Relaxed structures: Fm-3m PbS(110) on F-43m CdTe(110)

4 cells of PbS(110) on 3 of CdTe(110), with [1-10] along [1-1-2]; the film is strained by −4.9% and −4.9% in the plane and +4.5% along its normal. The learned potential PET-MAD placed the film on the substrate, for up to three pairs of terminations. DFT then relaxed up to 6 Å on each side of the interface, with the rest of the substrate held and the rest of the film rigid, and the same atoms of each slab alone.

The interface (30 Cd, 44 Pb, 44 S and 30 Te atoms), relaxed in r2SCAN+rVV10:
148
Lattice="4.6152 6.5269 0 -9.2304 6.5269 0 0 0 60.48" pbc="T T F"
Te -4.618 5.041 7.43
Te -0.002 5.041 7.43
Te -4.618 11.568 7.43
Cd -2.311 3.733 8.236
Cd 2.304 3.733 8.236
Cd -2.311 10.26 8.236
Cd -4.616 6.459 9.85
Cd -0.001 6.459 9.85
Cd -4.616 12.986 9.85
Te -6.926 8.105 9.978
Te -2.31 8.105 9.978
Te 2.305 8.106 9.978
Cd -2.308 3.264 12.24
Cd 2.308 3.264 12.24
Te -4.615 4.895 12.24
Te 0 4.895 12.24
Cd -2.308 9.79 12.24
Te -4.615 11.422 12.24
Cd 0 0 14.548
Te -2.308 1.632 14.548
Cd -4.615 6.527 14.548
Cd 0 6.527 14.548
Te -6.923 8.159 14.548
Te -2.308 8.159 14.548
Cd -2.308 3.264 16.855
Cd 2.308 3.264 16.855
Te -4.615 4.895 16.855
Te 0 4.895 16.855
Cd -2.308 9.79 16.855
Te -4.615 11.422 16.855
Cd 0 0 19.163
Te -2.308 1.632 19.163
Cd -4.615 6.527 19.163
Cd 0 6.527 19.163
Te -6.923 8.159 19.163
Te -2.308 8.159 19.163
Cd -2.308 3.264 21.471
Cd 2.308 3.263 21.471
Te -4.615 4.895 21.471
Te 0 4.895 21.471
Cd -2.308 9.79 21.471
Te -4.615 11.422 21.471
Cd 0 0 23.778
Te -2.308 1.632 23.778
Cd -4.615 6.527 23.778
Cd 0 6.527 23.778
Te -6.923 8.159 23.778
Te -2.308 8.159 23.778
Te 0.041 4.653 25.943
Cd -2.452 3.312 26.014
Cd -2.432 9.857 26.03
Te -4.695 4.934 26.076
Cd -6.648 9.777 26.106
Te -4.591 11.682 26.292
Cd -0.308 6.836 27.51
Te 1.991 8.199 28.295
Te -2.386 8.34 28.361
Cd -0.031 0.684 28.479
Cd -4.399 6.359 28.508
Te -6.629 8.222 28.477
S -4.522 4.993 30.651
Pb -2.292 3.347 30.948
Pb -4.974 9.723 30.954
S -0.156 1.292 31.115
Pb -7.134 6.223 31.241
Pb -0.317 6.581 31.156
S 2.056 4.789 31.287
S -2.537 8.115 31.696
S 1.039 8.279 32.797
S -5.942 8.047 32.943
Pb 0.934 3.119 33.15
Pb -3.735 6.267 33.156
Pb 3.196 6.409 33.197
S -1.224 4.955 33.307
Pb -1.356 9.743 33.414
S -3.707 11.315 33.351
S 2.11 4.731 35.528
S -2.43 8.104 35.458
Pb -4.813 9.684 35.543
Pb -2.461 3.195 35.585
Pb -7.137 6.438 35.575
Pb -0.158 6.426 35.56
S -0.183 1.54 35.651
S -4.765 4.829 35.781
Pb 0.994 3.184 37.71
S -1.314 4.816 37.71
Pb -3.622 6.448 37.71
Pb 3.301 6.448 37.71
S -5.929 8.079 37.71
S 0.994 8.079 37.71
Pb -1.314 9.711 37.71
S -3.622 11.343 37.71
S -0.16 1.553 39.908
Pb -2.468 3.184 39.908
S -4.775 4.816 39.908
S 2.147 4.816 39.908
Pb -7.083 6.448 39.908
Pb -0.16 6.448 39.908
S -2.468 8.079 39.908
Pb -4.775 9.711 39.908
Pb 0.994 3.184 42.105
S -1.314 4.816 42.105
Pb -3.622 6.448 42.105
Pb 3.301 6.448 42.105
S -5.929 8.079 42.105
S 0.994 8.079 42.105
Pb -1.314 9.711 42.105
S -3.622 11.343 42.105
S -0.16 1.553 44.302
Pb -2.468 3.184 44.302
S -4.775 4.816 44.302
S 2.147 4.816 44.302
Pb -7.083 6.448 44.302
Pb -0.16 6.448 44.302
S -2.468 8.079 44.302
Pb -4.775 9.711 44.302
Pb 0.994 3.184 46.499
S -1.314 4.816 46.499
Pb -3.622 6.448 46.499
Pb 3.301 6.448 46.499
S -5.929 8.079 46.499
S 0.994 8.079 46.499
Pb -1.314 9.711 46.499
S -3.622 11.343 46.499
S -0.162 1.55 48.558
Pb -2.467 3.187 48.611
S -4.777 4.814 48.558
S 2.146 4.814 48.558
Pb -7.082 6.45 48.611
Pb -0.16 6.45 48.611
S -2.469 8.077 48.558
Pb -4.775 9.714 48.611
Pb 0.997 3.181 50.99
Pb -3.618 6.445 50.99
Pb 3.305 6.445 50.99
Pb -1.31 9.708 50.99
S -1.311 4.812 51.137
S -5.926 8.075 51.137
S 0.997 8.075 51.137
S -3.618 11.339 51.137
S -0.159 1.55 52.902
S -4.774 4.814 52.902
S 2.148 4.814 52.902
S -2.467 8.077 52.902
Pb -2.462 3.182 53.049
Pb -7.077 6.445 53.049
Pb -0.154 6.445 53.049
Pb -4.769 9.709 53.049

The strained slab of Fm-3m PbS(110) alone (44 Pb and 44 S atoms), relaxed in r2SCAN+rVV10:
88
Lattice="4.6152 6.5269 0 -9.2304 6.5269 0 0 0 35.84" pbc="T T F"
Pb -2.463 3.196 6.976
Pb -7.078 6.46 6.976
Pb -0.156 6.46 6.976
Pb -4.771 9.723 6.976
S -0.162 1.566 7.12
S -4.777 4.83 7.12
S 2.145 4.83 7.12
S -2.47 8.093 7.12
S -1.315 4.829 8.89
S -5.93 8.093 8.89
S 0.992 8.093 8.89
S -3.623 11.356 8.89
Pb 0.993 3.199 9.033
Pb -3.623 6.462 9.033
Pb 3.3 6.462 9.033
Pb -1.315 9.726 9.033
Pb -2.471 3.205 11.418
Pb -7.087 6.468 11.418
Pb -0.164 6.468 11.418
Pb -4.779 9.732 11.418
S -0.167 1.569 11.459
S -4.782 4.832 11.459
S 2.141 4.832 11.459
S -2.474 8.096 11.459
Pb 0.991 3.201 13.524
S -1.317 4.833 13.524
Pb -3.625 6.464 13.524
Pb 3.298 6.464 13.524
S -5.932 8.096 13.524
S 0.991 8.096 13.524
Pb -1.317 9.728 13.524
S -3.625 11.359 13.524
S -0.163 1.569 15.722
Pb -2.471 3.201 15.722
S -4.778 4.832 15.722
S 2.144 4.833 15.722
Pb -7.086 6.464 15.722
Pb -0.163 6.464 15.722
S -2.471 8.096 15.722
Pb -4.778 9.728 15.722
Pb 0.991 3.201 17.919
S -1.317 4.833 17.919
Pb -3.625 6.464 17.919
Pb 3.298 6.464 17.919
S -5.932 8.096 17.919
S 0.991 8.096 17.919
Pb -1.317 9.728 17.919
S -3.625 11.359 17.919
S -0.163 1.569 20.116
Pb -2.471 3.201 20.116
S -4.778 4.832 20.116
S 2.144 4.833 20.116
Pb -7.086 6.464 20.116
Pb -0.163 6.464 20.116
S -2.471 8.096 20.116
Pb -4.778 9.728 20.116
Pb 0.991 3.201 22.313
S -1.317 4.833 22.313
Pb -3.625 6.464 22.313
Pb 3.298 6.464 22.313
S -5.932 8.096 22.313
S 0.991 8.096 22.313
Pb -1.317 9.728 22.313
S -3.625 11.359 22.313
S -0.165 1.567 24.372
Pb -2.47 3.203 24.425
S -4.78 4.83 24.372
S 2.143 4.83 24.372
Pb -7.086 6.467 24.425
Pb -0.163 6.467 24.425
S -2.472 8.094 24.372
Pb -4.778 9.73 24.425
Pb 0.994 3.198 26.804
Pb -3.621 6.461 26.804
Pb 3.302 6.461 26.804
Pb -1.313 9.725 26.804
S -1.314 4.828 26.951
S -5.929 8.092 26.951
S 0.994 8.092 26.951
S -3.621 11.355 26.951
S -0.162 1.567 28.716
S -4.777 4.83 28.716
S 2.146 4.83 28.716
S -2.47 8.094 28.716
Pb -2.465 3.199 28.864
Pb -7.08 6.462 28.864
Pb -0.157 6.462 28.864
Pb -4.773 9.726 28.864
